Relaxed structures from a DFT study of an O vacancy near the interface of Si2N2O on Si(001)

They can include metastable forms and reference structures, such as a clean host or a free molecule. Learned potentials proposed many of the starting structures, and made any amorphous part.

A periodic cell (H16N100O49Si322), relaxed in HSE06:
487
Lattice="11.5491 11.5491 0 -11.5491 11.5491 0 -0.0578 0.2343 28.0609" pbc="T T T"
O -4.211 7.486 0.094
N -0.226 11.783 0.163
N 11.317 11.756 0.158
N -8.053 14.872 0.382
N 3.505 14.87 0.374
Si -2.052 3.897 0.729
Si -5.005 11.509 0.675
Si 6.538 11.483 0.67
Si -2.032 15.47 0.724
Si 5.889 7.581 0.78
Si -5.67 7.629 0.862
Si 1.332 7.768 0.929
Si -10.178 11.875 0.883
Si 1.376 11.882 0.891
Si 5.1 15.233 0.945
Si 1.352 19.307 0.902
Si -1.097 7.805 1.023
Si 9.695 11.638 0.976
Si -1.849 11.662 0.975
Si -6.463 15.223 0.978
Si -1.087 19.352 0.998
Si 2.079 15.567 1.141
Si 2.069 4.015 1.151
Si 5.975 9.604 2.049
Si -9.659 9.802 2.034
Si 1.886 9.807 2.045
Si -1.935 5.857 2.097
Si -5.592 9.651 2.088
Si -5.742 13.342 2.148
Si 5.812 13.344 2.124
Si -1.928 17.418 2.094
Si 5.574 5.711 2.189
Si 5.582 17.257 2.194
Si -2.025 2.049 2.254
Si -1.802 9.69 2.256
Si -2.018 13.617 2.253
Si -1.794 21.221 2.255
Si 1.663 2.074 2.413
Si 1.91 5.977 2.373
Si 1.67 13.632 2.412
Si 1.915 17.527 2.365
Si 3.908 9.74 3.355
Si -7.656 9.757 3.373
Si -3.914 17.363 3.448
Si -3.913 5.809 3.457
Si -7.757 13.453 3.5
Si 3.802 13.458 3.488
Si -0.083 5.771 3.608
Si -3.773 9.622 3.569
Si 7.777 9.606 3.556
Si 0.083 9.75 3.621
Si -3.917 13.54 3.602
Si 7.625 13.533 3.598
Si -0.077 17.325 3.605
Si 0.091 21.293 3.616
Si -0.194 2.035 3.747
Si 3.817 5.933 3.693
Si -0.189 13.59 3.747
Si 3.82 17.477 3.692
Si -3.881 3.932 4.904
Si 3.828 3.879 4.867
Si -3.871 7.706 4.913
Si -0.023 7.765 4.918
Si -7.688 7.898 4.914
Si 3.86 7.898 4.915
Si -7.73 11.584 4.894
Si -3.852 11.581 4.916
Si 3.831 11.578 4.874
Si 7.691 11.57 4.905
Si 3.829 15.426 4.867
Si -3.881 15.489 4.902
Si -3.871 19.251 4.913
Si -0.018 19.314 4.919
Si -0.039 11.624 5.017
Si 11.509 11.618 5.015
Si -0.076 3.94 5.054
Si -0.073 15.495 5.053
Si -5.811 15.485 6.25
Si -2.01 3.933 6.341
Si 1.926 3.892 6.272
Si -5.785 7.802 6.299
Si -1.951 7.75 6.298
Si 1.918 7.786 6.272
Si 5.764 7.801 6.298
Si -9.63 11.615 6.302
Si -5.796 11.609 6.257
Si -1.972 11.594 6.339
Si 1.928 11.613 6.291
Si 5.754 11.605 6.253
Si 9.572 11.588 6.331
Si 1.928 15.441 6.272
Si -2.008 15.486 6.339
Si 5.738 15.483 6.25
Si -1.949 19.298 6.297
Si 1.921 19.334 6.273
Si 1.935 5.826 7.611
Si 5.731 5.84 7.637
Si 1.924 13.54 7.648
Si -5.792 13.558 7.611
Si 5.758 13.554 7.608
Si 1.937 17.374 7.612
Si 5.732 17.39 7.636
Si -1.966 5.84 7.69
Si -5.79 9.723 7.665
Si -1.975 9.675 7.688
Si 1.895 9.697 7.657
Si 5.759 9.722 7.664
Si 9.573 9.673 7.686
Si -9.629 13.543 7.654
Si -1.97 13.544 7.668
Si 9.577 13.538 7.665
Si -1.965 17.39 7.691
Si 1.894 21.244 7.661
Si -0.022 1.998 8.996
Si -3.903 5.833 9.027
Si 0.007 5.8 8.982
Si 3.819 5.818 9.013
Si -7.723 9.716 9.02
Si -0.022 9.69 9.022
Si 3.826 9.714 9.019
Si -0.018 13.547 8.994
Si -7.705 13.572 8.995
Si -3.895 13.555 9.014
Si 3.845 13.57 8.993
Si 7.654 13.552 9.013
Si 0.008 17.349 8.982
Si -3.903 17.383 9.027
Si 3.821 17.367 9.013
Si -0.024 21.238 9.023
Si -3.894 9.721 9.055
Si 7.654 9.72 9.054
Si 0.005 7.721 10.322
Si 3.824 7.755 10.331
Si 0.003 19.269 10.323
Si 3.824 19.305 10.331
Si -0.02 0.092 10.365
Si -0.008 3.898 10.398
Si -3.906 7.764 10.359
Si 7.642 7.764 10.359
Si -0.019 11.642 10.365
Si -7.714 11.675 10.368
Si -3.891 11.668 10.409
Si 3.836 11.674 10.366
Si 7.658 11.666 10.409
Si -0.006 15.446 10.397
Si 7.66 15.45 10.411
Si -7.735 15.454 10.417
Si -3.89 15.452 10.413
Si 3.815 15.453 10.415
Si -1.935 7.728 11.634
Si -1.937 19.277 11.636
Si -5.83 7.729 11.706
Si 5.719 7.728 11.708
Si 1.917 7.758 11.693
Si -9.638 11.714 11.724
Si -1.937 11.656 11.728
Si 1.913 11.711 11.723
Si 9.612 11.653 11.728
Si 1.917 19.308 11.692
Si -1.939 3.892 11.762
Si 1.892 3.899 11.815
Si -5.823 11.679 11.773
Si 5.726 11.676 11.773
Si -5.818 15.433 11.79
Si -1.938 15.442 11.762
Si 1.893 15.447 11.814
Si 5.732 15.431 11.789
Si -1.922 9.655 12.946
Si -1.925 21.203 12.949
Si -9.644 9.742 12.953
Si -5.853 9.679 12.987
Si 1.91 9.74 12.956
Si 5.696 9.676 12.99
Si -1.973 5.86 13.057
Si 1.922 5.873 13.115
Si -5.805 17.368 13.114
Si -1.975 17.409 13.058
Si 1.921 17.421 13.113
Si 5.745 17.368 13.109
Si -1.894 1.981 13.177
Si -1.895 13.532 13.179
Si -9.66 13.546 13.264
Si 1.889 13.544 13.261
Si -5.83 13.563 13.254
Si 5.719 13.56 13.253
Si -3.879 9.546 14.202
Si 7.667 9.543 14.207
Si -7.776 9.7 14.336
Si 3.776 9.693 14.344
Si 0.003 9.826 14.278
Si 0 21.374 14.279
Si -0.055 5.993 14.388
Si -0.056 17.543 14.387
Si -3.874 5.783 14.461
Si 3.852 5.805 14.511
Si -3.82 13.495 14.528
Si 7.731 13.49 14.524
Si -3.876 17.331 14.466
Si 3.852 17.353 14.504
Si -0.034 2.04 14.69
Si -7.758 13.539 14.709
Si 3.789 13.532 14.706
Si -0.033 13.589 14.69
Si -3.889 11.37 15.59
Si 7.658 11.368 15.594
Si -3.945 7.755 15.728
Si 3.781 7.802 15.732
Si -0.018 7.999 15.666
Si -3.953 19.301 15.735
Si 3.778 19.356 15.716
Si -0.022 19.547 15.668
Si 0.004 4.192 15.849
Si 0.001 15.742 15.847
Si -3.734 3.896 15.893
Si -7.751 11.443 15.907
Si 3.799 11.437 15.911
Si -0.106 11.492 15.941
Si -3.738 15.449 15.903
Si -0.108 23.041 15.941
Si 3.811 4.008 16.088
Si 3.81 15.553 16.078
Si -1.991 8.228 16.907
Si -5.702 10.694 16.893
Si 5.847 10.687 16.9
Si -1.997 19.773 16.91
Si 1.853 7.864 17.087
Si -5.893 8.18 17.053
Si 5.656 8.172 17.079
Si 1.856 19.417 17.08
Si -2.181 11.124 17.16
Si 9.368 11.121 17.163
Si -5.651 15.235 17.244
Si 5.899 15.219 17.224
Si -1.819 4.433 17.306
Si 1.803 4.644 17.329
Si -9.716 11.107 17.26
Si 1.832 11.1 17.262
Si -1.819 15.98 17.31
Si 1.803 16.193 17.32
N 1.691 6.302 18.033
N 1.908 9.442 17.985
N -2.445 9.596 18.043
N 9.101 9.592 18.045
O -2.26 12.554 18.003
O 9.297 12.553 18.005
N 1.691 17.853 18.022
N 1.916 20.997 17.976
H -1.498 3.36 18.269
N 6.095 13.746 18.257
N -5.461 13.753 18.265
H -1.496 14.907 18.271
O -6.218 7.26 18.415
O 1.499 3.502 18.489
Si -1.772 6.591 18.461
O 5.339 7.265 18.455
O 1.5 15.046 18.474
Si -1.784 18.136 18.466
N -9.608 12.209 18.608
N 1.945 12.206 18.605
N -5.232 16.248 18.648
N 6.312 16.24 18.619
Si -5.391 12.053 18.725
Si 6.164 12.051 18.726
N -3.279 7.166 19.088
N -3.29 18.707 19.107
Si 1.735 2.209 19.425
Si 1.738 13.755 19.413
Si 5.507 17.526 19.414
Si 5.513 5.982 19.46
Si -3.242 8.86 19.471
Si 8.306 8.858 19.475
Si -2.696 13.008 19.485
Si 8.859 13.015 19.483
Si -4.901 14.81 19.514
Si 6.65 14.812 19.501
N -0.519 7.04 19.644
N -6.685 11.218 19.602
N 4.87 11.224 19.608
N -0.523 18.592 19.637
Si 1.128 6.554 19.69
Si 1.669 9.449 19.69
Si -8.227 11.892 19.711
Si 3.325 11.893 19.71
Si 1.121 18.103 19.675
Si 1.668 21.003 19.68
H -3.637 6.687 19.907
O -4.724 9.399 19.928
O 6.827 9.407 19.924
N -4.051 12.036 19.874
N 7.505 12.041 19.874
H -3.624 18.238 19.942
N 4.117 5.125 20.003
O 0.095 9.644 20.042
N -8.173 13.599 19.968
N 3.379 13.603 19.958
N -3.297 14.566 19.964
N 8.252 14.572 19.962
N 4.114 16.683 19.987
O 0.091 21.203 20.015
N 2.124 7.905 20.345
N 2.114 19.456 20.331
O -1.421 12.718 20.44
O 10.132 12.731 20.442
N -9.015 10.624 20.609
N 2.536 10.625 20.606
Si -0.7 8.394 20.72
Si -6.027 10.021 20.749
Si -7.425 14.958 20.664
Si 4.126 14.966 20.651
Si -0.69 19.952 20.708
N 1.36 5.323 20.804
O -5.282 6.477 20.821
Si 5.532 10.032 20.754
O -5.834 14.661 20.85
O 5.716 14.671 20.837
N 1.35 16.858 20.774
N 0.814 2.497 20.939
O 6.234 6.482 20.901
N -2.314 8.803 20.934
N 0.816 14.036 20.926
N -2.307 20.348 20.933
Si 3.005 17.023 21.233
Si 3.02 5.468 21.255
N -6.814 8.598 21.428
N 4.741 8.63 21.457
Si -0.697 2.075 21.592
Si -4.053 11.895 21.59
Si 7.509 11.902 21.59
Si -0.695 13.615 21.583
Si -3.105 3.27 21.676
Si -3.103 14.815 21.677
O -1.496 3.502 21.783
Si 1.351 3.903 21.796
Si 3.099 8.136 21.806
O -1.493 15.042 21.776
Si 1.353 15.444 21.777
Si 3.084 19.684 21.797
N 3.067 3.872 21.884
N 3.069 15.429 21.869
N -5.521 11.148 21.991
N 6.043 11.157 21.993
H -3.847 4.443 22.116
Si -5.641 7.453 22.099
H -3.84 15.99 22.122
Si 5.906 7.497 22.167
O -0.044 8.167 22.19
O -0.016 19.75 22.173
Si -9.12 10.779 22.284
Si 2.425 10.773 22.28
N -2.839 10.984 22.339
N 8.733 10.994 22.329
N 3.149 6.582 22.511
Si -2.867 9.3 22.474
Si 8.708 9.312 22.469
N -3.502 13.324 22.483
N 8.052 13.329 22.487
N 3.07 18.134 22.503
N -4.379 8.474 22.735
N 7.174 8.541 22.744
O -7.931 11.722 22.742
O 3.623 11.704 22.736
O -10.46 11.443 22.837
O 1.088 11.445 22.829
N 2.562 9.246 22.982
N -8.958 9.255 22.982
N -0.789 1.43 23.213
Si -6.411 11.883 23.229
Si 5.139 11.878 23.227
N -0.791 12.971 23.204
N 0.807 4.271 23.443
Si -2.406 12.273 23.403
Si 9.148 12.273 23.408
N -6.381 13.595 23.394
N 5.171 13.585 23.394
H -5.509 14.102 23.386
H 6.044 14.091 23.398
N 0.815 15.796 23.422
N -6.166 6.393 23.464
H 6.741 9.025 23.53
N 5.401 6.58 23.649
H -4.754 8.798 23.625
Si -0.481 8.062 23.746
Si -0.447 19.617 23.729
O -3.614 17.615 23.843
Si 0.816 1.091 23.894
O -3.612 6.046 23.872
N -1.829 9.132 23.911
Si 0.818 12.645 23.884
N -1 18.032 23.896
N -1.801 20.678 23.899
Si 3.801 6.008 24.034
N -1.039 6.487 23.953
N -9.352 13.691 23.975
N 2.205 13.681 23.963
Si 3.776 17.528 23.982
Si -7.677 14.174 24.305
Si 3.873 14.161 24.304
N 3.502 4.338 24.442
Si -0.248 5.091 24.431
N 3.497 15.871 24.437
Si -0.222 16.64 24.401
Si -5.03 5.979 24.621
Si 2.143 9.351 24.631
Si 2.189 20.898 24.637
Si 1.894 3.702 24.679
Si 1.893 15.238 24.674
Si -2.357 5.928 24.839
N 0.843 8.202 24.846
N -6.129 11.383 24.828
N 5.402 11.355 24.825
Si -2.328 17.479 24.772
Si -4.948 17.726 24.775
N 0.875 19.755 24.835
H -9.788 10.683 24.932
H 1.698 10.678 24.924
N -3.023 11.591 24.906
N 8.514 11.567 24.895
N -1.687 4.343 25.03
N -1.666 15.897 24.997
H -6.335 10.447 25.15
H 5.143 10.43 25.138
Si 9.166 10.013 25.262
Si -2.347 10.053 25.277
O 6.539 16.041 25.263
N 3.159 6.798 25.426
O -11.005 12.232 25.445
O 0.561 12.275 25.445
O -5.013 16.195 25.357
N 3.208 18.346 25.396
O -8.11 9.302 25.744
O 3.394 9.317 25.738
O -5.117 7.143 25.762
N 0.699 17.058 25.842
N 0.653 5.518 25.883
Si 1.467 6.981 25.885
Si 1.513 18.526 25.859
O 7.993 9.134 25.998
N 4.127 13.632 25.972
N -7.422 13.65 25.973
O -3.46 9.2 26.113
Si 5.417 12.533 26.069
Si -6.116 12.571 26.064
N 6.863 13.507 26.141
N -4.673 13.562 26.123
O -2.652 6.681 26.248
O -2.58 18.243 26.186
N 1.639 3.249 26.342
O -1.139 10.506 26.275
N -1.751 13.309 26.326
N 9.786 13.275 26.322
N 1.643 14.785 26.339
O -1.196 22.019 26.293
Si 8.25 12.522 26.364
Si -3.291 12.565 26.364
Si -1.779 15.004 26.444
Si -3.937 19.146 26.395
Si -1.791 3.419 26.457
Si -0.576 12.041 26.537
Si 10.953 11.998 26.535
Si -3.854 7.719 26.601
Si 3.478 7.968 26.649
Si -4.662 15.223 26.632
Si 6.876 15.169 26.614
Si 3.537 19.496 26.649
Si -8.608 13.987 27.153
Si 2.943 13.979 27.152
Si 0.811 15.969 27.249
Si 0.79 4.411 27.266
N -3.177 3.87 27.379
N 1.935 7.685 27.402
N -3.157 15.453 27.379
N 1.975 19.207 27.384
O -6.089 11.716 27.459
O 5.441 11.675 27.463
O 5.794 15.763 27.613
N -0.763 3.962 27.707
O -6.854 8.014 27.738
O 4.706 7.986 27.651
H -1.547 8.168 27.668
N -0.749 15.552 27.691
O -5.744 15.746 27.665
H -1.572 19.71 27.656
O -9.153 12.567 27.787
O 2.404 12.561 27.794
O 7.204 7.572 27.967
N 8.134 11.831 28
N -3.411 11.869 28.001
